Relaxed surfaces of BaLa6P4O20 (P-1)

Miller indices refer to the conventional cell with roughly a = 7.2 Å, b = 7.8 Å, c = 9.4 Å, alpha = 107.5°, beta = 93.0°, gamma = 112.3°. A slab's termination, or an adsorbate's site, needn't be the most stable one. Unless it was free, the lattice is the bulk crystal's, which may come from another functional.

A (1-22) slab (4 Ba, 24 La, 80 O and 16 P atoms), relaxed in r2SCAN with the first 54 atoms held:
124
Lattice="10.2874 0 0 1.1231 13.7153 0 0 0 28.6835" pbc="T T F"
O 3.909 12.237 12.04
O 10.937 12.569 11.981
O 3.829 2.638 12.166
O 5.545 7.384 12.319
O 8.463 12.785 12.262
La 10.016 2.834 12.377
O 9.257 7.519 12.363
P 3.997 4.125 12.573
La 6.285 11.538 12.59
P 4.274 8.137 12.697
La 2.22 10.781 12.659
Ba 6.346 1.695 12.756
P 9.54 8.968 12.814
La 7.529 5.568 12.921
La 1.306 6.325 12.853
P 9.817 12.98 12.938
La 2.675 0.556 13.134
O 4.557 9.587 13.148
O 5.351 4.321 13.25
O 8.269 9.721 13.193
O 8.862 0.752 13.345
O 2.878 4.537 13.531
O 9.906 4.869 13.471
O 5.818 13.58 13.742
O 3.463 7.451 13.813
O 10.477 8.925 14.064
O 9.924 12.169 14.244
O 2.481 12.642 14.439
O 0.805 2.171 14.619
O 7.818 3.645 14.87
O 6.587 11.231 14.941
O 1.376 6.227 15.212
O 8.404 6.559 15.153
O 2.42 10.344 15.338
O 5.93 6.775 15.434
O 3.013 1.374 15.491
O 6.725 1.509 15.536
La 8.607 10.54 15.549
P 2.588 11.831 15.745
La 9.975 4.77 15.831
La 3.753 5.528 15.762
P 1.741 2.127 15.869
Ba 4.936 9.4 15.928
La 9.061 0.315 16.025
P 7.008 2.958 15.986
P 7.285 6.97 16.11
La 6.12 13.273 16.094
O 2.025 3.577 16.32
La 1.265 8.261 16.306
O 5.736 3.711 16.365
O 3.942 12.026 16.422
O 7.453 8.457 16.517
O 8.496 12.574 16.643
O 1.468 12.242 16.703
O 4.924 10.863 8.086
O 4.508 0.614 8.659
O 1.638 2.019 8.693
O 6.694 8.971 8.732
O 10.331 9.951 8.771
O 5.43 4.436 8.91
O 2.179 4.992 8.877
O 4.295 8.594 8.904
O 9.857 5.158 8.998
P 5.397 9.727 8.999
O 8.003 13.268 9.166
O 1.62 13.561 9.199
La 1.984 8.944 9.4
La 3.687 3.055 9.455
La 7.689 3.812 9.522
P 5.701 0.397 9.627
Ba 8.807 7.851 9.58
P 0.706 1.313 9.663
P 0.931 5.313 9.696
La 10.148 11.926 9.702
La 4.032 12.457 9.679
O 9.65 2.022 9.928
La 5.126 6.492 9.927
O 6.154 1.84 10.038
O 1.013 6.822 10.164
O 2.202 10.965 10.256
O 5.434 10.375 10.414
O 7.246 5.934 10.49
O 6.119 13.453 10.866
O 0.954 4.5 11.026
O 1.453 1.267 11.055
O 3.87 4.941 11.271
O 3.243 8.191 11.516
O 10.325 9.659 11.668
O 7.968 3.566 11.762
O 3.314 7.529 16.922
O 0.957 1.437 17.016
O 8.038 2.904 17.167
O 7.412 6.155 17.412
O 9.828 9.829 17.629
O 10.327 6.596 17.657
O 6.286 11.357 17.818
O 4.036 5.162 18.193
O 5.848 0.721 18.269
O 9.079 0.13 18.427
O 10.269 4.274 18.519
O 5.127 9.256 18.646
La 6.156 4.604 18.756
O 1.631 9.073 18.756
P 10.35 5.782 18.988
P 10.575 9.782 19.02
La 8.373 12.354 19.004
La 2.257 12.885 18.982
Ba 2.474 3.244 19.104
P 5.58 10.699 19.056
La 3.592 7.283 19.161
La 7.595 8.041 19.228
La 9.297 2.151 19.283
O 10.785 11.249 19.485
O 4.402 11.543 19.518
P 5.885 1.368 19.684
O 1.425 5.938 19.685
O 6.987 2.501 19.78
O 9.103 6.103 19.806
O 5.851 6.66 19.773
O 0.951 1.144 19.912
O 4.588 2.124 19.952
O 9.644 9.076 19.991
O 6.774 10.481 20.025
O 6.358 0.232 20.597

A (001) slab (4 Ba, 24 La, 80 O and 16 P atoms), relaxed in r2SCAN:
124
Lattice="7.6592 0 0 -2.4575 13.54 0 0 0 33.0635" pbc="T T F"
Ba 0.209 0.158 8.017
O 3.621 9.81 8.285
O 0.983 2.353 8.662
O 4.881 4.693 8.726
O -0.532 11.669 8.657
La 2.005 11.013 8.991
La -0.387 4.197 9.107
O 3.845 0.992 9.394
O -1.107 7.871 9.528
O 3.391 13.063 9.579
O 0.813 6.259 9.756
O 6.148 2.002 9.914
La 4.378 8.727 10.013
O 1.231 8.778 9.972
P 5.172 0.835 10.115
P 4.449 4.987 10.158
P 0.229 7.621 10.197
P -0.795 11.772 10.173
O 3.761 6.341 10.382
O -1.441 13.166 10.436
La 2.022 1.995 10.648
O -1.763 10.715 10.71
O 3.484 3.927 10.763
O 0.559 11.687 10.902
O 5.783 4.95 10.977
O 3.097 10.474 11.019
O 0.589 3.707 11.109
O 4.987 0.67 11.657
O 0.099 7.53 11.766
La 1.8 5.548 12.111
La 4.274 12.185 12.109
La 6.382 3.155 12.534
La 1.326 9.843 12.475
O 0.75 1.082 12.847
O 3.251 7.799 12.835
O -0.595 11.529 13.424
O 2.339 11.696 13.444
O 4.484 4.766 13.451
O -0.246 4.956 13.455
La 6.002 6.758 13.62
La 0.936 13.486 13.683
O 2.219 3.734 13.755
O 4.807 10.52 13.837
O 4.32 2.355 14
O -0.744 9.133 14.031
P 0.287 0.955 14.34
P 3.661 3.744 14.268
P -1.387 10.525 14.287
O 4.327 13.476 14.349
O 1.739 6.671 14.429
P 2.877 7.715 14.352
O -0.28 2.329 14.779
O 2.302 9.092 14.778
O 1.466 0.517 15.205
O 4.095 7.32 15.181
O 3.688 4.061 15.763
La 0.644 4.63 15.765
O -1.021 6.354 15.76
O -1.317 10.865 15.779
La 3.253 11.377 15.76
O 1.59 13.121 15.773
Ba 5.3 1.825 16.536
Ba 0.231 8.574 16.527
O 6.551 4.045 17.304
La 4.887 5.769 17.298
O 1.843 6.337 17.301
O 1.484 10.818 17.291
La -0.179 12.562 17.304
O 4.39 13.074 17.285
O 1.436 3.078 17.882
O 4.065 9.882 17.858
O 3.229 1.307 18.286
O 5.811 8.069 18.284
O 3.792 3.728 18.634
P 2.654 2.683 18.712
P 5.244 9.444 18.724
O -1.254 10.462 18.715
P 1.869 6.655 18.796
P 4.46 13.414 18.776
O 6.275 1.265 19.033
O 1.211 8.043 19.064
O -1.734 13.419 19.226
O 3.311 6.665 19.308
La -0.471 3.641 19.444
La 2.138 10.453 19.38
O 5.777 5.443 19.608
O 1.047 5.633 19.613
O 0.735 12.243 19.62
O 3.668 12.409 19.64
O 2.28 2.6 20.229
O 4.781 9.317 20.216
La -0.851 7.243 20.53
La 4.205 0.555 20.588
La 3.731 4.85 20.953
La -1.201 11.754 20.955
O 5.432 2.869 21.297
O 0.544 9.728 21.407
O 4.942 6.692 21.954
O -0.024 13.464 22.044
O -0.252 5.448 22.087
O 2.514 12.251 22.162
O 2.047 6.471 22.301
La 3.509 8.403 22.415
O 4.837 13.224 22.354
O 4.515 10.772 22.627
O 1.77 4.057 22.682
P 5.302 2.777 22.867
P 1.082 5.412 22.906
P 0.359 9.564 22.949
P 3.868 12.167 22.89
O 4.3 1.62 23.092
La 1.153 1.671 23.051
O -0.618 8.397 23.15
O 4.718 4.14 23.307
O 6.637 2.528 23.535
O -0.317 10.876 23.485
O 1.685 9.406 23.669
La 5.918 6.202 23.957
La 1.069 12.926 24.073
O 0.65 5.706 24.338
O 4.548 8.046 24.402
O 3.606 12.27 24.407
O 1.909 0.588 24.778
Ba 5.322 10.24 25.047
